Relaxed structures: Co8N

Shear strain was applied to Co8N between [001] and [110]. The strain is the decrease of the right angle between them, in hundredths of a radian. Only the atoms relaxed in the strained cells.

Co8N (Fm-3m), spin-polarized, relaxed in HSE06 (our DFT code) (doubtful: the cells may be in different spin or electronic states, so their differences needn't come from the stated change):
{"group": "Fm-3m", "cell": {"a": 7.298}, "sites": [["Co", "8c", 0.25, 0.25, 0.25], ["Co", "24e", 0, 0, 0.2625], ["N", "4a", 0, 0, 0]]}

Co8N (Fm-3m), spin-polarized, relaxed in LDA (SIESTA):
{"group": "Fm-3m", "cell": {"a": 7.016}, "sites": [["Co", "8c", 0.25, 0.25, 0.25], ["Co", "24e", 0, 0, 0.2599], ["N", "4a", 0, 0, 0]]}

Co8N (Fm-3m), +1.5% shear strain between [001] and [110], spin-polarized, relaxed in r2SCAN (our DFT code):
{"group": "C2/m", "cell": {"a": 8.723, "b": 5.072, "c": 5.072, "beta": 124.69}, "sites": [["Co", "4i", 0.2382, 0.5, 0.7368], ["Co", "4i", 0.25, 0, 0.75], ["Co", "8j", 0.0007, 0.2618, 0.2625], ["N", "2a", 0, 0, 0]]}

Co8N (Fm-3m), +1.5% shear strain between [001] and [110], spin-polarized, relaxed in PBEsol (our DFT code):
{"group": "C2/m", "cell": {"a": 8.623, "b": 5.014, "c": 5.014, "beta": 124.69}, "sites": [["Co", "4i", 0.2407, 0.5, 0.7396], ["Co", "4i", 0.25, 0, 0.7504], ["Co", "8j", 0.0005, 0.2593, 0.2598], ["N", "2a", 0, 0, 0]]}

Co8N (Fm-3m), +1.5% shear strain between [001] and [110], spin-polarized, relaxed in HSE06 (our DFT code) (doubtful: the cells may be in different spin or electronic states, so their differences needn't come from the stated change):
{"group": "C2/m", "cell": {"a": 8.875, "b": 5.16, "c": 5.161, "beta": 124.69}, "sites": [["Co", "4i", 0.2396, 0.5, 0.7336], ["Co", "4i", 0.2477, 0, 0.7531], ["Co", "8j", 0.0023, 0.2622, 0.2601], ["N", "2a", 0, 0, 0]]}

Co8N (Fm-3m), +3% shear strain between [001] and [110], spin-polarized, relaxed in r2SCAN (our DFT code):
{"group": "C2/m", "cell": {"a": 8.661, "b": 5.072, "c": 5.073, "beta": 124.11}, "sites": [["Co", "4i", 0.2381, 0.5, 0.7354], ["Co", "4i", 0.2498, 0, 0.75], ["Co", "8j", 0.0013, 0.2618, 0.2631], ["N", "2a", 0, 0, 0]]}

Co8N (Fm-3m), +3% shear strain between [001] and [110], spin-polarized, relaxed in PBEsol (our DFT code):
{"group": "C2/m", "cell": {"a": 8.562, "b": 5.014, "c": 5.015, "beta": 124.11}, "sites": [["Co", "4i", 0.2406, 0.5, 0.7385], ["Co", "4i", 0.2499, 0, 0.7507], ["Co", "8j", 0.0011, 0.2593, 0.2604], ["N", "2a", 0, 0, 0]]}

Co8N (Fm-3m), +3% shear strain between [001] and [110], spin-polarized, relaxed in HSE06 (our DFT code) (doubtful: the cells may be in different spin or electronic states, so their differences needn't come from the stated change):
{"group": "C2/m", "cell": {"a": 8.812, "b": 5.16, "c": 5.161, "beta": 124.11}, "sites": [["Co", "4i", 0.2413, 0.5, 0.747], ["Co", "4i", 0.249, 0, 0.7479], ["Co", "8j", 0.0031, 0.2638, 0.2605], ["N", "2a", 0, 0, 0]]}

Co8N (Fm-3m), +4.5% shear strain between [001] and [110], spin-polarized, relaxed in r2SCAN (our DFT code):
{"group": "C2/m", "cell": {"a": 8.599, "b": 5.072, "c": 5.074, "beta": 123.54}, "sites": [["Co", "4i", 0.238, 0.5, 0.7339], ["Co", "4i", 0.2497, 0, 0.7499], ["Co", "8j", 0.002, 0.2618, 0.2637], ["N", "2a", 0, 0, 0]]}

Co8N (Fm-3m), +4.5% shear strain between [001] and [110], spin-polarized, relaxed in PBEsol (our DFT code):
{"group": "C2/m", "cell": {"a": 8.501, "b": 5.014, "c": 5.015, "beta": 123.54}, "sites": [["Co", "4i", 0.2405, 0.5, 0.7372], ["Co", "4i", 0.2498, 0, 0.7511], ["Co", "8j", 0.0016, 0.2594, 0.261], ["N", "2a", 0, 0, 0]]}

Co8N (Fm-3m), +4.5% shear strain between [001] and [110], spin-polarized, relaxed in HSE06 (our DFT code) (doubtful: the cells may be in different spin or electronic states, so their differences needn't come from the stated change):
{"group": "C2/m", "cell": {"a": 8.749, "b": 5.16, "c": 5.162, "beta": 123.54}, "sites": [["Co", "4i", 0.2376, 0.5, 0.7206], ["Co", "4i", 0.2478, 0.5, 0.2439], ["Co", "8j", 0.0019, 0.2565, 0.741], ["N", "2a", 0, 0, 0]]}

Co8N (Fm-3m), +4.5% shear strain between [001] and [110], spin-polarized, relaxed in LDA (SIESTA):
{"group": "C2/m", "cell": {"a": 8.411, "b": 4.961, "c": 4.962, "beta": 123.54}, "sites": [["Co", "4i", 0.2398, 0.5, 0.7358], ["Co", "4i", 0.2499, 0, 0.7529], ["Co", "8j", 0.002, 0.26, 0.2619], ["N", "2a", 0, 0, 0]]}
